Relaxed point defects in ScSbSe3 (R3m)

Each is one defect in a periodic cell, named by the atoms that it adds and removes. Nearby atoms may have rearranged, and its site needn't be the most stable one. Unless it was free, the lattice is the bulk crystal's, which may come from another functional.

One Se vacancy (Sb12Sc12Se35), relaxed in r2SCAN+rVV10:
59
Lattice="11.8063 0 0 1.9677 7.9525 9.5004 -17.7095 -5.6803 9.5004" pbc="T T T"
Sc 0.006 -0.012 0.019
Sc 7.863 -0.015 0.026
Se -3.983 -2.278 4.298
Se 0.05 -2.282 4.294
Se -1.966 1.133 4.25
Se 2.003 1.09 4.29
Se 5.871 1.097 4.294
Sb -1.965 -3.411 5.822
Sb -9.707 -3.334 5.79
Sb -6.035 -3.322 5.792
Sb 3.936 -0.128 5.815
Sb -3.943 -0.01 5.793
Sb 0.007 -0.012 5.788
Sb 1.975 3.397 5.801
Sb 5.893 3.398 5.807
Sb 9.84 3.402 5.796
Se -11.803 -4.531 7.82
Se -7.868 -4.536 7.836
Se -3.941 -4.535 7.817
Se -5.911 -1.141 7.845
Se -1.968 -1.139 7.85
Se 1.978 -1.146 7.842
Se 3.94 2.235 7.812
Se -3.939 2.279 7.845
Se 0.003 2.273 7.844
Se 1.98 5.669 7.835
Se 5.899 5.685 7.822
Se 9.832 5.685 7.839
Sc -13.774 -5.676 9.504
Sc -11.818 -2.27 9.525
Sc -7.871 -2.275 9.531
Sc -3.925 -2.266 9.524
Sc -1.968 1.14 9.515
Sc 1.961 1.138 9.523
Sc -5.897 1.15 9.529
Sc -0.002 4.535 9.512
Sc 3.933 4.543 9.509
Sc 7.875 4.542 9.516
Se -9.845 -3.416 10.846
Se -5.893 -3.419 10.844
Se -7.869 0.004 10.85
Se 1.972 3.405 10.847
Se 0.003 6.81 10.845
Se 3.944 6.81 10.842
Se 7.86 6.816 10.846
Se -13.775 -3.413 10.853
Se -3.933 0.002 10.855
Se -0.001 0 10.855
Se -5.906 3.418 10.852
Se -1.965 3.409 10.854
Se -13.777 -1.129 13.769
Se -9.837 -1.131 13.772
Se -5.895 -1.145 13.758
Se -7.844 2.321 13.787
Se -3.961 2.333 13.786
Se 0.002 2.287 13.773
Sb -9.827 1.153 15.314
Sb -5.902 1.151 15.286
Sb -1.98 1.164 15.308

Mg in place of one Sc atom (MgSb10Sc9Se30, charge -1), relaxed in r2SCAN+rVV10:
50
Lattice="9.8386 -3.4082 0 -3.9354 2.2721 -9.5004 0 13.6328 0" pbc="T T T"
Sc -0.013 2.248 -9.462
Sc 3.947 2.254 -9.466
Sc -1.99 5.663 -9.467
Sc 1.953 5.669 -9.484
Sc 5.896 5.684 -9.479
Sc -0.01 9.075 -9.48
Sc 3.927 9.097 -9.467
Sc -1.969 12.503 -9.465
Sc 1.978 12.469 -9.461
Mg 5.887 12.478 -9.385
Se 1.965 1.117 -8.138
Se 5.896 1.135 -8.14
Se -0.01 4.529 -8.135
Se 3.924 4.538 -8.144
Se -1.981 7.943 -8.14
Se 1.952 7.932 -8.141
Se 5.892 7.939 -8.13
Se -0.016 11.335 -8.137
Se 3.894 11.323 -8.123
Se -1.95 14.739 -8.142
Se 3.939 0.038 -5.228
Se -1.949 3.42 -5.237
Se 1.978 3.419 -5.228
Se 5.936 3.441 -5.247
Se 0.03 6.831 -5.237
Se 3.958 6.838 -5.246
Se 5.925 10.245 -5.229
Se -1.94 10.251 -5.218
Se 1.975 10.257 -5.217
Se 0.016 13.65 -5.209
Sb 5.919 -1.138 -3.661
Sb -0.011 2.269 -3.652
Sb 3.906 2.251 -3.651
Sb 7.869 2.285 -3.705
Sb 1.961 5.682 -3.694
Sb 5.898 5.668 -3.689
Sb 3.932 9.098 -3.688
Sb 0 9.122 -3.641
Sb 7.876 9.099 -3.645
Sb 1.964 12.516 -3.644
Se 7.855 -2.26 -1.676
Se 5.909 1.137 -1.652
Se 1.993 1.151 -1.683
Se 7.865 4.543 -1.651
Se 0.005 4.556 -1.653
Se 1.969 7.952 -1.65
Se 0.001 11.356 -1.668
Se 3.938 4.552 -1.647
Se 5.898 7.953 -1.649
Se 3.942 11.354 -1.648

Mg in place of one Sc atom (MgSb10Sc9Se30, charge +1), relaxed in r2SCAN+rVV10:
50
Lattice="9.8386 -3.4082 0 -3.9354 2.2721 -9.5004 0 13.6328 0" pbc="T T T"
Sc 0.023 2.379 -9.489
Sc 2.049 5.711 -9.467
Sc 3.899 9.097 -9.466
Sc 1.894 12.472 -9.461
Sc 5.909 5.631 -9.438
Sc 0.008 9.076 -9.445
Se 1.937 1.142 -8.128
Se 3.976 4.436 -8.103
Se 0.129 4.593 -8.099
Se -1.958 7.883 -8.12
Se 1.966 7.943 -8.099
Se 5.893 7.95 -8.132
Se 3.808 11.319 -8.124
Se -0.111 11.39 -8.123
Se 6.394 0.577 -8.039
Se -2.243 1.851 -8.016
Se 3.932 0.037 -5.279
Se 0.041 6.802 -5.269
Se -1.944 10.249 -5.27
Se 1.978 10.246 -5.264
Se 5.905 10.247 -5.271
Se 1.979 3.411 -5.23
Se 6.005 3.429 -5.24
Se 3.959 6.829 -5.231
Se -0.026 13.683 -5.22
Se -1.927 3.437 -5.124
Sb 5.872 -1.112 -3.714
Sb 3.878 2.242 -3.68
Sb 7.896 2.338 -3.665
Sb 1.968 5.641 -3.716
Sb 5.938 5.659 -3.689
Sb 0.012 9.093 -3.738
Sb 3.928 9.08 -3.705
Sb 7.84 9.083 -3.728
Sb 1.953 12.497 -3.683
Sb -0.017 2.266 -3.592
Se 7.793 -2.231 -1.686
Se 2.061 1.159 -1.734
Se 0.005 11.315 -1.694
Se 5.919 1.148 -1.637
Se 3.996 4.556 -1.638
Se 7.907 4.555 -1.627
Se 1.962 7.915 -1.645
Se 5.869 7.957 -1.645
Se 3.83 11.405 -1.557
Se 0.031 4.458 -1.533
Mg 9.517 10.054 -0.222
Sc 7.736 0.012 -0.076
Sc 1.901 10.069 -0.111
Sc 2.127 3.382 -0.001

One interstitial H atom (HSb10Sc10Se30, charge -1), relaxed in r2SCAN+rVV10:
51
Lattice="9.8386 -3.4082 0 -3.9354 2.2721 -9.5004 0 13.6328 0" pbc="T T T"
Sc 0.003 2.247 -9.499
Sc 3.935 2.235 -9.498
Sc 1.968 5.68 -9.481
Sc 0.007 9.104 -9.388
Sc 3.913 9.092 -9.398
Sc 1.954 12.47 -9.424
Se 5.906 1.121 -8.155
Se -0.006 4.519 -8.152
Se 3.934 4.511 -8.168
Se -1.974 14.767 -8.163
Se 1.959 1.145 -8.131
Se -2.011 7.914 -8.133
Se 1.952 7.895 -8.058
Se 5.92 7.927 -8.104
Se -0.054 11.405 -8.074
Se 3.963 11.387 -8.083
Se 3.837 6.741 -5.373
Se -1.785 10.104 -5.39
Se 5.918 10.416 -5.396
Se 3.935 0.064 -5.213
Se 1.961 3.41 -5.224
Se 5.918 3.448 -5.226
Se -1.953 3.463 -5.226
Se 0.022 6.813 -5.216
Se 2.042 10.235 -5.215
Se 0 13.636 -5.232
H 5.975 7.981 -4.021
Sb 5.922 5.846 -3.854
Sb 7.669 8.953 -3.883
Sb 4.104 9.008 -3.833
Sb 5.884 -1.105 -3.699
Sb -0.047 2.217 -3.68
Sb 3.923 2.315 -3.658
Sb 7.857 2.309 -3.658
Sb 1.962 5.652 -3.678
Sb 0.057 9.068 -3.661
Sb 1.94 12.483 -3.665
Se 7.846 -2.303 -1.666
Se 1.966 1.135 -1.667
Se 5.9 1.142 -1.657
Se 0 4.542 -1.659
Se 2.008 7.956 -1.652
Se 3.945 11.337 -1.674
Se -0.024 11.354 -1.657
Se 3.963 4.585 -1.642
Se 7.871 4.58 -1.646
Se 5.9 7.937 -1.353
Sc 1.982 3.408 0
Sc 9.836 3.416 0
Sc 1.947 10.223 -0.004
Sc 9.825 10.218 -0.007

One interstitial H atom (HSb19Sc19Se57, charge +1), relaxed in r2SCAN+rVV10:
96
Lattice="-3.9354 9.0885 -9.5004 -13.7741 3.4082 0 -3.9354 11.3607 9.5004" pbc="T T T"
Sc -3.948 9.073 -9.459
Se -11.821 11.347 -8.105
Se -7.88 11.344 -8.1
Se -15.748 11.351 -8.112
Se -7.874 6.812 -5.268
Se -3.935 6.815 -5.269
Se -13.77 10.222 -5.269
Se -9.83 10.218 -5.268
Se -5.905 10.223 -5.266
Se -15.746 13.622 -5.271
Se -11.816 13.622 -5.282
Se -7.862 13.63 -5.26
Se -17.703 17.041 -5.26
Sb -9.851 5.667 -3.688
Sb -5.925 5.672 -3.721
Sb -15.757 9.082 -3.724
Sb -11.812 9.084 -3.697
Sb -7.889 9.073 -3.719
Sb -3.96 9.075 -3.709
Sb -13.797 12.479 -3.725
Sb -9.871 12.495 -3.727
Sb -5.916 12.487 -3.717
Sb -15.763 15.887 -3.722
Sb -11.823 15.894 -3.717
Sb -7.872 15.882 -3.668
Se -3.933 4.493 -1.662
Se -7.911 11.385 -1.662
Se -13.731 14.792 -1.667
Se -11.803 4.542 -1.644
Se -7.864 4.536 -1.642
Se -13.77 7.941 -1.647
Se -9.841 7.955 -1.644
Se -5.883 7.961 -1.622
Se -15.759 11.367 -1.634
Se -11.808 11.362 -1.643
Se -17.707 14.746 -1.631
Se -9.835 14.768 -1.641
Se -5.903 14.767 -1.642
Se -15.739 18.175 -1.649
Se -11.801 18.171 -1.644
Se -7.865 18.17 -1.64
Sc -9.852 3.398 0.038
Sc -5.926 3.364 0.039
Sc -1.976 3.37 0.044
Sc -3.955 6.636 -0.043
Sc -11.817 6.801 0.038
Sc -7.888 6.805 0.025
Sc -13.799 10.221 0.022
Sc -9.883 10.218 0.036
Sc -6.066 10.295 -0.039
Sc -11.8 13.628 0.038
Sc -7.898 13.646 0.045
Sc -15.606 13.707 -0.047
Sc -17.726 17.027 0.027
Sc -13.767 17.047 0.041
Sc -9.852 17.034 0.045
Sc -19.685 20.435 0.043
Sc -15.759 20.435 0.038
Sc -11.815 20.438 0.04
Se -3.942 9.081 1.178
Se -13.777 5.668 1.394
Se -9.839 5.674 1.39
Se -5.904 5.661 1.379
Se -15.762 9.075 1.381
Se -11.834 9.083 1.383
Se -7.888 9.09 1.383
Se -13.782 12.498 1.385
Se -9.851 12.492 1.393
Se -5.921 12.484 1.389
Se -15.741 15.893 1.379
Se -11.81 15.899 1.395
Se -7.877 15.904 1.398
Se -17.715 19.292 1.389
Se -13.782 19.308 1.389
Se -9.845 19.306 1.394
H -3.964 9.09 2.656
Se -9.842 7.954 4.237
Se -7.86 11.348 4.234
Se -9.842 14.77 4.24
Se -5.893 14.774 4.24
Se -5.895 7.956 4.267
Se -15.735 11.359 4.281
Se -11.808 11.355 4.25
Se -17.702 14.769 4.277
Se -13.772 14.768 4.256
Se -15.743 18.177 4.259
Sb -13.765 10.207 5.825
Sb -9.851 10.221 5.798
Sb -5.91 10.231 5.832
Sb -15.741 13.632 5.835
Sb -11.823 13.622 5.808
Sb -7.886 13.599 5.775
Sb -17.724 17.055 5.825
Se -13.77 12.491 7.857
Se -9.835 12.486 7.856
Se -5.898 12.49 7.858
